Relaxed structures: Fm-3m Ag(110) on P63/mmc CaIn2P2(10-10)

6 cells of Ag(110) on 1 of CaIn2P2(10-10), with [001] along [1-210]; the film is strained by +0.6% and −1.1% in the plane and +0.6% along its normal. The learned potential PET-MAD placed the film on the substrate, for up to three pairs of terminations. DFT then relaxed up to 6 Å on each side of the interface, with the rest of the substrate held and the rest of the film rigid, and the same atoms of each slab alone.

The interface (Ag48Ca14In28P28), relaxed in r2SCAN+rVV10:
118
Lattice="4.0356 0 0 0 17.422 0 0 0 50.4" pbc="T T F"
In 4.032 11.68 7.18
In 0 14.463 7.165
P 2.015 10.34 7.868
P 2.017 15.808 7.856
Ca 4.033 0.169 9.2
Ca 4.033 8.543 9.201
P 2.014 1.776 10.228
P 2.016 6.936 10.223
In 2.015 11.673 10.25
In 2.017 14.475 10.243
In 4.032 2.977 11.317
In 4.035 5.742 11.314
P 4.033 10.515 11.395
P 4.034 15.623 11.394
Ca 2.016 0.076 12.56
Ca 2.015 8.633 12.558
P 0 1.789 13.736
P 0 6.922 13.736
In 0 11.677 13.736
In 0 14.456 13.736
In 2.018 2.966 14.901
In 2.018 5.745 14.901
P 2.018 10.5 14.901
P 2.018 15.633 14.901
Ca 0 0 16.066
Ca 0 8.711 16.066
P 2.018 1.789 17.231
P 2.018 6.922 17.231
In 2.018 11.677 17.231
In 2.018 14.456 17.231
In 0 2.966 18.396
In 0 5.745 18.396
P 0 10.5 18.396
P 0 15.633 18.396
Ca 2.018 0 19.561
Ca 2.018 8.711 19.561
P 0 1.789 20.726
P 0 6.922 20.726
In 0 11.677 20.726
In 0 14.456 20.726
In 2.018 2.966 21.891
In 2.018 5.745 21.891
P 2.018 10.5 21.891
P 2.018 15.633 21.891
Ca 0 0 23.056
Ca 0 8.711 23.056
P 2.018 1.789 24.221
P 2.018 6.922 24.221
In 2.018 11.677 24.221
In 2.018 14.456 24.221
In 0 2.966 25.386
In 0 5.745 25.386
P 0 10.5 25.386
P 0 15.633 25.386
Ca 2.018 8.818 26.587
Ca 2.018 17.314 26.598
P 0.001 1.727 27.706
P 0.001 6.982 27.709
In 0.001 11.683 27.767
In 0.001 14.438 27.759
In 2.018 2.934 28.729
In 2.018 5.768 28.734
P 2.018 10.581 28.932
P 2.019 15.537 28.93
Ca 0.001 9.098 30.101
Ca 0.001 16.958 30.172
P 2.019 1.502 31.077
P 2.019 7.193 31.105
In 0.001 2.977 31.601
In 0.002 5.692 31.575
Ag 2.02 11.634 33.038
Ag 2.02 14.519 33.041
Ag 2.02 8.815 33.12
Ag 2.02 17.336 33.124
Ag 2.02 2.837 33.486
Ag 2.02 5.89 33.478
Ag 0.002 13.076 34.449
Ag 0.002 10.223 34.486
Ag 0.002 15.928 34.486
Ag 0.002 1.369 34.685
Ag 0.002 4.367 34.692
Ag 0.002 7.36 34.683
Ag 2.02 8.79 36.047
Ag 2.02 11.649 35.99
Ag 2.02 14.506 35.991
Ag 2.02 17.365 36.05
Ag 2.02 2.899 36.198
Ag 2.02 5.834 36.192
Ag 0.002 1.418 37.548
Ag 0.002 7.317 37.546
Ag 0.002 10.216 37.476
Ag 0.002 13.078 37.456
Ag 0.002 15.94 37.475
Ag 0.002 4.368 37.577
Ag 2.02 0.012 38.986
Ag 2.02 2.916 38.986
Ag 2.02 5.82 38.986
Ag 2.02 8.723 38.986
Ag 2.02 11.627 38.986
Ag 2.02 14.531 38.986
Ag 0.001 1.467 40.419
Ag 0.001 4.37 40.419
Ag 0.001 7.274 40.419
Ag 0.001 10.178 40.419
Ag 0.001 13.081 40.419
Ag 0.001 15.985 40.419
Ag 2.018 0.013 41.92
Ag 2.018 2.917 41.92
Ag 2.018 5.82 41.92
Ag 2.018 8.724 41.92
Ag 2.018 11.627 41.92
Ag 2.018 14.531 41.92
Ag 4.034 1.464 43.258
Ag 4.034 4.368 43.258
Ag 4.034 7.271 43.258
Ag 4.034 10.175 43.258
Ag 4.034 13.079 43.258
Ag 4.034 15.982 43.258

The strained slab of Fm-3m Ag(110) alone (Ag48), relaxed in r2SCAN+rVV10:
48
Lattice="4.0356 0 0 0 17.422 0 0 0 23.04" pbc="T T F"
Ag 2.021 0.017 6.504
Ag 2.021 2.92 6.504
Ag 2.021 5.824 6.504
Ag 2.021 8.727 6.504
Ag 2.021 11.631 6.504
Ag 2.021 14.535 6.504
Ag 0.003 1.468 7.852
Ag 0.003 4.372 7.851
Ag 0.003 7.276 7.852
Ag 0.003 10.179 7.851
Ag 0.003 13.083 7.851
Ag 0.003 15.986 7.851
Ag 2.021 0.016 9.345
Ag 2.021 2.92 9.345
Ag 2.021 5.823 9.345
Ag 2.021 8.727 9.345
Ag 2.021 11.631 9.345
Ag 2.021 14.534 9.345
Ag 0.004 1.467 10.77
Ag 0.004 4.371 10.77
Ag 0.004 7.275 10.77
Ag 0.004 10.178 10.77
Ag 0.004 13.082 10.77
Ag 0.004 15.985 10.77
Ag 2.022 0.015 12.248
Ag 2.022 2.918 12.248
Ag 2.022 5.822 12.248
Ag 2.022 8.725 12.248
Ag 2.022 11.629 12.248
Ag 2.022 14.533 12.248
Ag 0.003 1.469 13.681
Ag 0.003 4.373 13.681
Ag 0.003 7.276 13.681
Ag 0.003 10.18 13.681
Ag 0.003 13.084 13.681
Ag 0.003 15.987 13.681
Ag 2.019 0.015 15.181
Ag 2.019 2.919 15.181
Ag 2.019 5.822 15.181
Ag 2.019 8.726 15.181
Ag 2.019 11.63 15.181
Ag 2.019 14.533 15.181
Ag 0 1.466 16.519
Ag 0 4.37 16.519
Ag 0 7.274 16.519
Ag 0 10.178 16.519
Ag 0 13.081 16.519
Ag 0 15.985 16.519
